Relaxed surfaces of SrRh2O4 (Pnma)

Miller indices refer to the conventional cell with roughly a = 9.2 Å, b = 3.1 Å, c = 10.9 Å. A slab's termination, or an adsorbate's site, needn't be the most stable one. Unless it was free, the lattice is the bulk crystal's, which may come from another functional.

A (100) slab with H2O added as an adsorbate (2 H, 33 O, 16 Rh and 8 Sr atoms), relaxed in r2SCAN with the first 16 atoms held:
59
Lattice="6.3357 0 0 0 10.9659 0 0 0 24.4143" pbc="T T F"
Sr 0.785 3.598 6.676
Sr 3.953 3.598 6.676
O 2.369 1.867 7.04
O 5.537 1.867 7.04
O 2.368 5.273 7.555
O 5.536 5.273 7.556
O 0.785 10.221 7.857
O 3.953 10.221 7.857
Rh 0.783 6.645 7.967
Rh 3.951 6.645 7.967
Rh 0.785 1.231 8.227
Rh 3.953 1.231 8.227
O 2.368 7.845 8.237
O 5.536 7.845 8.237
O 0.786 3.181 9.055
O 3.954 3.181 9.056
Rh 2.367 9.699 9.048
Rh 5.535 9.699 9.048
O 2.369 0.722 9.444
O 5.537 0.722 9.444
Rh 2.369 4.387 9.508
Rh 5.538 4.387 9.508
O 0.786 5.671 9.72
O 3.953 5.67 9.717
O 0.785 9.184 10.406
O 3.953 9.18 10.39
Sr 2.373 7.279 10.813
Sr 5.531 7.279 10.813
Sr 0.784 1.759 11.1
Sr 3.952 1.76 11.1
O 2.368 3.704 11.51
O 5.539 3.704 11.51
O 2.364 0.162 12.192
O 5.543 0.162 12.192
Rh 0.786 9.844 12.435
Rh 3.953 9.849 12.411
O 0.786 6.237 12.475
O 3.953 6.2 12.465
Rh 3.951 4.209 12.848
Rh 0.784 4.207 12.851
O 2.377 8.655 12.917
O 5.53 8.656 12.918
O 3.953 2.34 13.647
O 0.785 2.348 13.659
Rh 2.34 6.69 13.688
Rh 5.566 6.689 13.687
Rh 2.371 1.14 13.93
Rh 5.534 1.14 13.93
O 2.367 4.72 14.051
O 5.54 4.72 14.051
O 3.953 10.735 14.307
O 0.786 10.753 14.366
O 0.785 7.31 14.897
O 3.953 7.113 14.979
Sr 2.377 9.147 15.408
Sr 5.532 9.149 15.41
H 3.954 6.382 15.613
O 3.954 9.329 17.182
H 3.951 9.414 18.134

A (100) slab with H2O added as an adsorbate (2 H, 33 O, 16 Rh and 8 Sr atoms), relaxed in r2SCAN with the first 16 atoms held:
59
Lattice="6.3357 0 0 0 10.9659 0 0 0 24.4143" pbc="T T F"
Sr 0.785 3.598 6.676
Sr 3.953 3.598 6.676
O 2.369 1.867 7.04
O 5.537 1.867 7.04
O 2.368 5.273 7.555
O 5.536 5.273 7.556
O 0.785 10.221 7.857
O 3.953 10.221 7.857
Rh 0.783 6.645 7.967
Rh 3.951 6.645 7.967
Rh 0.785 1.231 8.227
Rh 3.953 1.231 8.227
O 2.368 7.845 8.237
O 5.536 7.845 8.237
O 0.786 3.181 9.055
O 3.954 3.181 9.056
Rh 2.367 9.699 9.048
Rh 5.534 9.699 9.048
O 2.369 0.722 9.444
O 5.537 0.722 9.444
Rh 2.37 4.387 9.508
Rh 5.537 4.387 9.508
O 0.786 5.67 9.717
O 3.953 5.671 9.721
O 0.785 9.18 10.389
O 3.953 9.184 10.406
Sr 2.363 7.279 10.813
Sr 5.541 7.279 10.812
Sr 0.785 1.76 11.1
Sr 3.952 1.759 11.1
O 2.371 3.704 11.51
O 5.536 3.704 11.51
O 2.375 0.162 12.192
O 5.532 0.162 12.192
Rh 0.785 9.848 12.411
Rh 3.953 9.844 12.435
O 0.785 6.201 12.465
O 3.953 6.237 12.475
Rh 0.784 4.209 12.848
Rh 3.952 4.208 12.851
O 2.362 8.655 12.918
O 5.545 8.655 12.917
O 0.785 2.34 13.648
O 3.953 2.348 13.659
Rh 2.398 6.69 13.687
Rh 5.509 6.69 13.687
Rh 2.366 1.14 13.93
Rh 5.539 1.14 13.93
O 2.372 4.72 14.051
O 5.535 4.72 14.051
O 0.785 10.735 14.306
O 3.953 10.754 14.365
O 3.953 7.31 14.896
O 0.785 7.113 14.977
Sr 2.365 9.149 15.41
Sr 5.544 9.148 15.408
H 0.786 6.387 15.616
O 0.785 9.318 17.181
H 0.785 9.417 18.132

A (100) slab with NH3 added as an adsorbate (3 H, 1 N, 32 O, 16 Rh and 8 Sr atoms), relaxed in r2SCAN with the first 16 atoms held:
60
Lattice="6.3357 0 0 0 10.9659 0 0 0 24.4143" pbc="T T F"
Sr 0.785 3.598 6.676
Sr 3.953 3.598 6.676
O 2.369 1.867 7.04
O 5.537 1.867 7.04
O 2.368 5.273 7.555
O 5.536 5.273 7.556
O 0.785 10.221 7.857
O 3.953 10.221 7.857
Rh 0.783 6.645 7.967
Rh 3.951 6.645 7.967
Rh 0.785 1.231 8.227
Rh 3.953 1.231 8.227
O 2.368 7.845 8.237
O 5.536 7.845 8.237
O 0.786 3.181 9.055
O 3.954 3.181 9.056
Rh 2.367 9.702 9.05
Rh 5.535 9.702 9.05
O 2.369 0.724 9.447
O 5.537 0.724 9.446
Rh 2.37 4.385 9.508
Rh 5.538 4.385 9.508
O 0.786 5.666 9.715
O 3.953 5.666 9.715
O 0.785 9.191 10.4
O 3.952 9.191 10.4
Sr 2.368 7.262 10.808
Sr 5.536 7.262 10.806
Sr 0.784 1.777 11.105
Sr 3.952 1.777 11.105
O 2.369 3.71 11.516
O 5.537 3.71 11.516
O 2.369 0.182 12.198
O 5.538 0.182 12.199
Rh 0.788 9.866 12.407
Rh 3.952 9.866 12.407
O 0.789 6.207 12.463
O 3.95 6.207 12.462
Rh 0.783 4.22 12.863
Rh 3.95 4.22 12.863
O 2.37 8.662 12.861
O 5.538 8.663 12.858
O 0.784 2.363 13.68
O 3.953 2.364 13.68
Rh 2.37 6.715 13.686
Rh 5.536 6.711 13.677
Rh 2.367 1.163 13.944
Rh 5.535 1.161 13.947
O 2.369 4.74 14.06
O 5.536 4.737 14.056
O 0.783 10.757 14.355
O 3.953 10.758 14.354
O 0.774 7.323 14.882
O 3.963 7.325 14.883
Sr 5.537 9.083 15.231
Sr 2.371 9.1 15.276
H 1.548 6.838 16.886
H 3.141 6.821 16.913
N 2.341 7.275 17.359
H 2.32 6.982 18.328

A (100) slab with NH3 added as an adsorbate (3 H, 1 N, 32 O, 16 Rh and 8 Sr atoms), relaxed in r2SCAN with the first 16 atoms held:
60
Lattice="6.3357 0 0 0 10.9659 0 0 0 24.4143" pbc="T T F"
Sr 0.785 3.598 6.676
Sr 3.953 3.598 6.676
O 2.369 1.867 7.04
O 5.537 1.867 7.04
O 2.368 5.273 7.555
O 5.536 5.273 7.556
O 0.785 10.221 7.857
O 3.953 10.221 7.857
Rh 0.783 6.645 7.967
Rh 3.951 6.645 7.967
Rh 0.785 1.231 8.227
Rh 3.953 1.231 8.227
O 2.368 7.845 8.237
O 5.536 7.845 8.237
O 0.786 3.181 9.055
O 3.954 3.181 9.056
Rh 2.367 9.698 9.052
Rh 5.534 9.699 9.054
O 2.369 0.719 9.444
O 5.537 0.721 9.429
Rh 2.37 4.393 9.504
Rh 5.538 4.386 9.507
O 0.786 5.672 9.721
O 3.953 5.672 9.721
O 0.783 9.184 10.413
O 3.954 9.184 10.414
Sr 2.368 7.272 10.832
Sr 5.535 7.26 10.823
Sr 0.773 1.728 11.098
Sr 3.964 1.728 11.099
O 5.538 3.709 11.499
O 2.37 3.751 11.516
O 2.369 0.141 12.215
O 5.536 0.153 12.172
Rh 0.781 9.843 12.435
Rh 3.957 9.843 12.435
O 0.781 6.221 12.506
O 3.956 6.22 12.508
Rh 0.821 4.211 12.827
Rh 3.916 4.21 12.828
O 2.369 8.635 12.908
O 5.537 8.629 12.916
O 0.824 2.31 13.533
O 3.92 2.312 13.538
Rh 2.369 6.71 13.725
Rh 5.537 6.753 13.737
Rh 2.373 1.137 13.931
Rh 5.54 1.177 14.014
O 2.369 4.71 14.051
O 5.537 4.654 14.084
O 0.774 10.76 14.389
O 3.968 10.761 14.39
H 5.535 4.037 14.877
O 0.779 7.362 14.918
O 3.958 7.359 14.919
Sr 2.37 9.11 15.253
Sr 5.537 9.136 15.29
N 5.543 2.296 15.709
H 0.025 2.098 16.284
H 4.723 2.103 16.283

A (100) slab with NH3 added as an adsorbate (3 H, 1 N, 32 O, 16 Rh and 8 Sr atoms), relaxed in r2SCAN with the first 16 atoms held:
60
Lattice="6.3357 0 0 0 10.9659 0 0 0 24.4143" pbc="T T F"
Sr 0.785 3.598 6.676
Sr 3.953 3.598 6.676
O 2.369 1.867 7.04
O 5.537 1.867 7.04
O 2.368 5.273 7.555
O 5.536 5.273 7.556
O 0.785 10.221 7.857
O 3.953 10.221 7.857
Rh 0.783 6.645 7.967
Rh 3.951 6.645 7.967
Rh 0.785 1.231 8.227
Rh 3.953 1.231 8.227
O 2.368 7.845 8.237
O 5.536 7.845 8.237
O 0.786 3.181 9.055
O 3.954 3.181 9.056
Rh 2.367 9.703 9.053
Rh 5.535 9.703 9.055
O 2.369 0.722 9.446
O 5.537 0.723 9.44
Rh 2.37 4.387 9.505
Rh 5.538 4.385 9.507
O 0.785 5.669 9.716
O 3.954 5.669 9.716
O 0.783 9.195 10.415
O 3.955 9.195 10.415
Sr 2.368 7.265 10.814
Sr 5.536 7.262 10.815
Sr 0.78 1.751 11.1
Sr 3.956 1.751 11.1
O 2.37 3.722 11.505
O 5.537 3.708 11.501
O 2.369 0.15 12.215
O 5.537 0.19 12.23
Rh 0.783 9.855 12.433
Rh 3.957 9.855 12.432
O 0.785 6.21 12.477
O 3.954 6.209 12.478
Rh 0.794 4.217 12.838
Rh 3.943 4.216 12.839
O 2.37 8.635 12.876
O 5.538 8.645 12.885
O 0.811 2.323 13.578
O 3.929 2.324 13.579
Rh 2.37 6.695 13.701
Rh 5.537 6.703 13.703
Rh 2.37 1.139 13.945
Rh 5.538 1.166 14.016
O 2.369 4.71 14.053
O 5.538 4.702 14.061
O 0.776 10.755 14.404
O 3.963 10.755 14.404
O 0.784 7.321 14.902
O 3.954 7.318 14.903
Sr 2.37 9.071 15.225
Sr 5.537 9.064 15.248
H 5.537 3.34 15.268
N 5.538 2.397 15.716
H 0.033 2.331 16.293
H 4.708 2.33 16.294

A (100) slab (32 O, 16 Rh and 8 Sr atoms), relaxed in r2SCAN with the first 16 atoms held:
56
Lattice="6.3357 0 0 0 10.9659 0 0 0 24.4143" pbc="T T F"
Sr 0.785 3.598 6.676
Sr 3.953 3.598 6.676
O 2.369 1.867 7.04
O 5.537 1.867 7.04
O 2.368 5.273 7.555
O 5.536 5.273 7.556
O 0.785 10.221 7.857
O 3.953 10.221 7.857
Rh 0.783 6.645 7.967
Rh 3.951 6.645 7.967
Rh 0.785 1.231 8.227
Rh 3.953 1.231 8.227
O 2.368 7.845 8.237
O 5.536 7.845 8.237
O 0.786 3.181 9.055
O 3.954 3.181 9.056
Rh 2.367 9.702 9.05
Rh 5.535 9.702 9.05
O 2.369 0.724 9.446
O 5.537 0.724 9.446
Rh 2.37 4.385 9.508
Rh 5.538 4.385 9.508
O 0.786 5.666 9.715
O 3.954 5.666 9.715
O 0.785 9.192 10.399
O 3.953 9.192 10.399
Sr 2.368 7.261 10.808
Sr 5.536 7.261 10.809
Sr 0.784 1.778 11.104
Sr 3.952 1.778 11.104
O 2.369 3.709 11.514
O 5.537 3.709 11.514
O 2.37 0.183 12.198
O 5.537 0.183 12.199
Rh 0.786 9.867 12.406
Rh 3.954 9.867 12.406
O 0.785 6.207 12.466
O 3.953 6.207 12.466
Rh 0.783 4.219 12.863
Rh 3.951 4.219 12.863
O 2.37 8.664 12.857
O 5.538 8.664 12.858
O 0.784 2.362 13.675
O 3.952 2.362 13.675
Rh 2.369 6.713 13.685
Rh 5.537 6.713 13.685
Rh 2.367 1.161 13.947
Rh 5.535 1.162 13.947
O 2.369 4.738 14.056
O 5.537 4.738 14.056
O 0.784 10.756 14.358
O 3.952 10.756 14.358
O 0.785 7.349 14.872
O 3.953 7.349 14.872
Sr 2.369 9.08 15.237
Sr 5.537 9.079 15.238
